Relaxed structures from a DFT study of tricarbonyl(2,3-dimethylbutadiene)ruthenium adsorbed on bare α-MoO3(010)

They can include metastable forms and reference structures, such as a clean host or a free molecule. Learned potentials proposed many of the starting structures, and made any amorphous part.

A slab (C9H10Mo18O57Ru), relaxed in r2SCAN+rVV10 with the first 27 atoms held:
95
Lattice="11.0355 0 0 0 11.7096 0 0 0 27" pbc="T T F"
O 2.753 3.767 5
O 6.432 3.767 5
O 10.111 3.767 5
O 2.753 7.671 5
O 6.432 7.671 5
O 10.111 7.671 5
O 2.753 11.574 5
O 6.432 11.574 5
O 10.111 11.574 5
Mo 2.754 3.602 6.657
Mo 6.432 3.602 6.657
Mo 10.111 3.602 6.657
Mo 2.754 7.505 6.657
Mo 6.432 7.505 6.657
Mo 10.111 7.505 6.657
Mo 2.754 11.409 6.657
Mo 6.432 11.409 6.657
Mo 10.111 11.409 6.657
O 2.754 1.868 6.876
O 6.432 1.868 6.876
O 10.111 1.868 6.876
O 2.754 5.771 6.876
O 6.432 5.771 6.876
O 10.111 5.771 6.876
O 2.754 9.674 6.876
O 6.432 9.674 6.876
O 10.111 9.674 6.876
O 0.918 3.896 7.198
O 4.59 3.893 7.194
O 8.272 3.9 7.189
O 0.917 7.805 7.195
O 4.591 7.808 7.196
O 8.272 7.802 7.186
O 0.919 11.706 7.207
O 4.588 11.704 7.205
O 8.269 11.706 7.185
O 6.441 3.897 9.014
O 10.109 3.899 9.012
O 6.441 7.804 9.01
O 10.107 7.803 9.01
O 6.433 11.708 9.017
O 10.103 11.705 8.988
O 2.752 3.897 9.076
O 2.753 7.802 9.053
O 2.752 11.708 9.08
O 8.274 2.022 9.336
O 0.913 5.929 9.317
O 4.594 5.925 9.291
O 8.274 9.834 9.329
O 0.909 2.029 9.371
O 4.598 2.027 9.374
O 8.273 5.928 9.353
O 0.911 9.826 9.356
O 4.596 9.825 9.383
Mo 8.27 0.285 9.549
Mo 0.898 0.289 9.556
Mo 4.6 0.287 9.585
Mo 0.907 4.198 9.573
Mo 4.605 4.197 9.571
Mo 8.274 4.19 9.56
Mo 0.909 8.088 9.566
Mo 4.602 8.082 9.566
Mo 8.274 8.097 9.558
O 0.75 0.101 11.212
O 4.675 0.124 11.243
O 8.285 0.116 11.211
O 8.282 4.012 11.22
O 0.829 4.081 11.235
O 4.689 4.107 11.231
O 0.848 7.901 11.223
O 4.667 7.861 11.215
O 8.28 7.947 11.22
O 2.803 2.251 12.209
O 2.822 9.703 12.368
H 10.095 1.183 12.787
H 10.117 10.807 12.838
C 2.562 1.502 13.043
C 2.575 10.518 13.136
H 10.655 2.676 13.556
C 10.222 1.692 13.739
H 10.672 9.367 13.706
C 10.235 10.359 13.822
H 9.224 1.847 14.163
H 9.234 10.23 14.246
Ru 2.097 0.198 14.352
C 0.022 0.916 14.711
C 0.028 11.195 14.751
C 3.684 0.236 15.415
H 1.023 2.655 15.479
C 0.915 1.585 15.611
H 1.041 9.51 15.618
C 0.925 10.585 15.689
O 4.611 0.261 16.086
H 1.013 1.251 16.637
H 1.019 10.978 16.693

A slab (C9H10Mo18O57Ru), relaxed in r2SCAN+rVV10 with the first 27 atoms held:
95
Lattice="11.0355 0 0 0 11.7096 0 0 0 27" pbc="T T F"
O 2.753 3.767 5
O 6.432 3.767 5
O 10.111 3.767 5
O 2.753 7.671 5
O 6.432 7.671 5
O 10.111 7.671 5
O 2.753 11.574 5
O 6.432 11.574 5
O 10.111 11.574 5
Mo 2.754 3.602 6.657
Mo 6.432 3.602 6.657
Mo 10.111 3.602 6.657
Mo 2.754 7.505 6.657
Mo 6.432 7.505 6.657
Mo 10.111 7.505 6.657
Mo 2.754 11.409 6.657
Mo 6.432 11.409 6.657
Mo 10.111 11.409 6.657
O 2.754 1.868 6.876
O 6.432 1.868 6.876
O 10.111 1.868 6.876
O 2.754 5.771 6.876
O 6.432 5.771 6.876
O 10.111 5.771 6.876
O 2.754 9.674 6.876
O 6.432 9.674 6.876
O 10.111 9.674 6.876
O 0.918 3.893 7.196
O 4.589 3.895 7.199
O 8.27 3.899 7.189
O 0.916 7.807 7.193
O 4.591 7.805 7.192
O 8.271 7.802 7.188
O 0.92 11.705 7.204
O 4.589 11.708 7.207
O 8.274 11.706 7.185
O 6.433 3.899 9.013
O 10.101 3.898 9.013
O 2.755 7.801 9.042
O 6.436 7.802 9.014
O 10.104 7.803 9.015
O 6.44 11.705 8.987
O 10.11 11.707 9.015
O 2.756 0.003 9.073
O 2.755 3.897 9.082
O 8.268 2.022 9.337
O 0.915 5.927 9.292
O 4.594 5.932 9.314
O 4.595 9.826 9.338
O 8.27 9.833 9.329
O 0.906 2.027 9.384
O 4.603 2.029 9.387
O 8.269 5.928 9.353
O 0.914 9.825 9.366
Mo 8.274 0.284 9.548
Mo 0.908 0.285 9.582
Mo 4.609 0.287 9.555
Mo 0.9 4.198 9.574
Mo 4.599 4.202 9.576
Mo 8.268 4.19 9.56
Mo 0.908 8.084 9.562
Mo 4.596 8.09 9.562
Mo 8.27 8.096 9.559
O 0.841 0.102 11.239
O 4.751 0.073 11.209
O 8.26 0.113 11.21
O 8.26 4.012 11.22
O 0.805 4.116 11.234
O 4.681 4.096 11.238
O 0.863 7.879 11.215
O 4.64 7.918 11.22
O 8.264 7.947 11.221
O 2.704 2.237 12.047
O 2.684 9.697 12.623
H 6.46 1.262 12.7
C 2.952 1.565 12.943
H 6.431 10.896 12.921
H 5.885 2.812 13.337
C 2.944 10.592 13.289
C 6.328 1.853 13.604
H 5.92 9.533 13.929
C 6.339 10.54 13.945
H 7.325 2.055 14.01
Ru 3.432 0.389 14.359
H 7.35 10.469 14.359
C 5.503 1.156 14.643
C 5.51 11.444 14.806
H 4.486 2.946 15.258
C 1.854 0.518 15.428
C 4.607 1.893 15.485
H 4.519 9.832 15.825
C 4.625 10.91 15.8
O 0.934 0.604 16.102
H 4.513 1.651 16.536
H 4.533 11.389 16.767

A slab (C9H10Mo18O57Ru), relaxed in r2SCAN+rVV10 with the first 27 atoms held:
95
Lattice="11.0355 0 0 0 11.7096 0 0 0 27" pbc="T T F"
O 2.753 3.767 5
O 6.432 3.767 5
O 10.111 3.767 5
O 2.753 7.671 5
O 6.432 7.671 5
O 10.111 7.671 5
O 2.753 11.574 5
O 6.432 11.574 5
O 10.111 11.574 5
Mo 2.754 3.602 6.657
Mo 6.432 3.602 6.657
Mo 10.111 3.602 6.657
Mo 2.754 7.505 6.657
Mo 6.432 7.505 6.657
Mo 10.111 7.505 6.657
Mo 2.754 11.409 6.657
Mo 6.432 11.409 6.657
Mo 10.111 11.409 6.657
O 2.754 1.868 6.876
O 6.432 1.868 6.876
O 10.111 1.868 6.876
O 2.754 5.771 6.876
O 6.432 5.771 6.876
O 10.111 5.771 6.876
O 2.754 9.674 6.876
O 6.432 9.674 6.876
O 10.111 9.674 6.876
O 0.911 -0.001 7.201
O 0.911 3.892 7.195
O 4.595 3.895 7.191
O 8.273 3.893 7.203
O 0.915 7.804 7.19
O 4.593 7.803 7.19
O 8.271 7.802 7.192
O 4.593 11.708 7.189
O 8.274 11.708 7.206
O 2.757 0 9.011
O 6.428 0 8.999
O 10.11 0.005 9.048
O 2.757 3.902 9.014
O 6.431 3.899 9.042
O 2.755 7.804 9.031
O 6.433 7.799 9.021
O 10.109 7.8 9.021
O 10.113 3.899 9.068
O 0.913 5.935 9.309
O 4.596 5.936 9.325
O 8.27 5.927 9.333
O 0.912 9.824 9.324
O 4.597 9.826 9.32
O 8.27 9.819 9.325
O 0.923 2.026 9.405
O 4.594 2.025 9.384
O 8.266 2.028 9.395
Mo 8.262 0.283 9.546
Mo 0.922 0.281 9.571
Mo 4.591 0.282 9.56
Mo 0.925 4.202 9.577
Mo 4.59 4.2 9.57
Mo 8.27 4.193 9.586
Mo 0.912 8.088 9.559
Mo 4.594 8.092 9.561
Mo 8.271 8.085 9.554
O 8.18 0.047 11.2
O 0.975 0.054 11.223
O 4.589 0.067 11.214
O 0.998 4.114 11.237
O 4.55 4.079 11.23
O 8.243 4.072 11.249
O 0.899 7.937 11.221
O 4.606 7.948 11.223
O 8.27 7.929 11.219
O 10.31 2.114 12.208
H 9.329 9.967 12.534
H 7.248 9.99 12.733
O 6.097 2.121 12.767
C 9.646 1.764 13.075
H 10.878 10.442 13.251
C 6.977 1.771 13.41
C 9.902 10.003 13.458
H 10.068 8.97 13.781
C 6.876 10.009 13.756
H 5.877 10.446 13.755
H 6.782 8.971 14.09
Ru 8.464 1.148 14.437
C 9.202 10.755 14.549
C 7.778 10.754 14.693
H 10.998 11.688 15.268
C 9.94 11.566 15.47
C 8.608 2.609 15.657
C 7.241 11.558 15.751
H 6.164 11.675 15.771
O 8.702 3.452 16.424
H 9.685 11.575 16.523
H 7.707 11.561 16.728

A slab (C9H10Mo18O57Ru), relaxed in r2SCAN+rVV10 with the first 27 atoms held:
95
Lattice="11.0355 0 0 0 11.7096 0 0 0 27" pbc="T T F"
O 2.753 3.767 5
O 6.432 3.767 5
O 10.111 3.767 5
O 2.753 7.671 5
O 6.432 7.671 5
O 10.111 7.671 5
O 2.753 11.574 5
O 6.432 11.574 5
O 10.111 11.574 5
Mo 2.754 3.602 6.657
Mo 6.432 3.602 6.657
Mo 10.111 3.602 6.657
Mo 2.754 7.505 6.657
Mo 6.432 7.505 6.657
Mo 10.111 7.505 6.657
Mo 2.754 11.409 6.657
Mo 6.432 11.409 6.657
Mo 10.111 11.409 6.657
O 2.754 1.868 6.876
O 6.432 1.868 6.876
O 10.111 1.868 6.876
O 2.754 5.771 6.876
O 6.432 5.771 6.876
O 10.111 5.771 6.876
O 2.754 9.674 6.876
O 6.432 9.674 6.876
O 10.111 9.674 6.876
O 0.915 3.9 7.2
O 4.591 3.901 7.196
O 8.274 3.901 7.195
O 0.915 7.8 7.2
O 4.592 7.796 7.194
O 8.272 7.796 7.193
O 0.915 11.708 7.194
O 4.593 11.706 7.192
O 8.271 11.706 7.191
O 2.755 3.904 9.041
O 6.432 3.905 9.002
O 10.11 3.904 9.04
O 2.756 7.803 9.035
O 6.433 7.806 9.03
O 10.109 7.802 9.034
O 2.75 11.708 9.02
O 6.432 11.7 9.03
O 10.115 11.708 9.019
O 0.914 2.029 9.342
O 4.594 2.014 9.332
O 8.27 2.014 9.332
O 0.914 9.834 9.325
O 4.587 9.831 9.315
O 8.278 9.831 9.314
O 0.914 5.931 9.368
O 4.594 5.931 9.396
O 8.271 5.931 9.397
Mo 0.914 0.292 9.553
Mo 4.592 0.279 9.559
Mo 8.273 0.279 9.559
Mo 0.914 4.191 9.577
Mo 4.599 4.185 9.569
Mo 8.265 4.184 9.568
Mo 0.915 8.098 9.551
Mo 4.596 8.097 9.574
Mo 8.269 8.097 9.573
O 0.913 0.123 11.216
O 4.578 0.113 11.221
O 8.287 0.113 11.22
O 0.913 4.016 11.237
O 4.652 3.964 11.218
O 8.214 3.964 11.218
O 0.914 7.966 11.217
O 4.618 7.996 11.238
O 8.249 7.996 11.238
O 3.031 5.926 12.551
O 9.82 5.926 12.572
H 1.954 9.806 12.596
H 10.906 9.811 12.606
C 2.256 6.304 13.305
C 10.602 6.304 13.318
H 3.424 9.337 13.464
H 9.442 9.332 13.479
C 2.438 9.79 13.57
C 10.426 9.789 13.582
H 2.585 10.83 13.879
H 10.276 10.827 13.894
Ru 0.917 6.964 14.495
C 0.203 9.073 14.618
C 1.634 9.073 14.613
H 3.352 8.174 15.537
H 9.528 8.175 15.557
C 2.279 8.296 15.629
C 10.601 8.297 15.64
C 0.921 5.541 15.766
O 0.923 4.722 16.565
H 1.92 8.32 16.651
H 10.968 8.321 16.659

A slab (C9H10Mo18O57Ru), relaxed in r2SCAN+rVV10 with the first 27 atoms held:
95
Lattice="11.0355 0 0 0 11.7096 0 0 0 27" pbc="T T F"
O 2.753 3.767 5
O 6.432 3.767 5
O 10.111 3.767 5
O 2.753 7.671 5
O 6.432 7.671 5
O 10.111 7.671 5
O 2.753 11.574 5
O 6.432 11.574 5
O 10.111 11.574 5
Mo 2.754 3.602 6.657
Mo 6.432 3.602 6.657
Mo 10.111 3.602 6.657
Mo 2.754 7.505 6.657
Mo 6.432 7.505 6.657
Mo 10.111 7.505 6.657
Mo 2.754 11.409 6.657
Mo 6.432 11.409 6.657
Mo 10.111 11.409 6.657
O 2.754 1.868 6.876
O 6.432 1.868 6.876
O 10.111 1.868 6.876
O 2.754 5.771 6.876
O 6.432 5.771 6.876
O 10.111 5.771 6.876
O 2.754 9.674 6.876
O 6.432 9.674 6.876
O 10.111 9.674 6.876
O 0.915 3.891 7.194
O 4.592 3.891 7.187
O 8.273 3.887 7.19
O 0.915 7.802 7.208
O 4.593 7.796 7.193
O 8.272 7.792 7.195
O 4.589 11.692 7.19
O 8.276 11.689 7.19
O 0.915 11.689 7.26
O 2.743 0.009 8.98
O 10.127 0.008 8.982
O 2.752 3.925 8.996
O 6.428 3.925 9.029
O 10.118 3.925 9.003
O 2.748 7.845 9.007
O 10.121 7.844 9.013
O 6.429 0.021 9.058
O 6.427 7.85 9.06
O 0.919 1.991 9.28
Mo 0.915 0.235 9.44
O 4.58 1.986 9.373
O 8.281 1.974 9.382
O 0.919 5.898 9.355
O 4.587 5.911 9.396
O 8.273 5.899 9.404
O 4.575 9.819 9.389
O 8.284 9.809 9.389
Mo 0.915 4.125 9.539
O 0.918 9.813 9.525
Mo 4.596 0.203 9.577
Mo 8.274 0.174 9.586
Mo 4.593 4.121 9.577
Mo 8.273 4.093 9.585
Mo 0.914 7.979 9.563
Mo 4.588 8.019 9.593
Mo 8.277 7.993 9.599
O 0.915 0.225 11.212
O 0.917 3.913 11.212
O 4.57 3.978 11.246
O 0.915 7.746 11.235
O 4.52 0.097 11.262
O 8.363 0.074 11.268
O 8.298 3.962 11.254
O 4.528 7.929 11.272
O 8.338 7.919 11.277
H 1.984 10.037 11.474
H 10.912 10.026 11.521
C 10.537 9.944 12.533
C 2.403 9.959 12.47
H 3.477 10.073 12.536
H 9.464 10.043 12.644
C 10.571 1.245 13.239
C 2.365 1.263 13.197
O 9.759 2.027 13.243
O 3.161 2.061 13.191
Ru 0.959 11.627 13.229
C 1.713 9.386 13.522
C 0.243 9.379 13.555
H 2.423 7.716 14.559
H 10.637 7.705 14.629
H 3.529 9.083 14.606
C 2.479 8.804 14.666
C 10.575 8.793 14.736
H 9.521 9.063 14.731
C 0.997 11.582 15.102
H 2.085 9.057 15.649
H 11.018 9.051 15.697
O 1.023 11.593 16.245
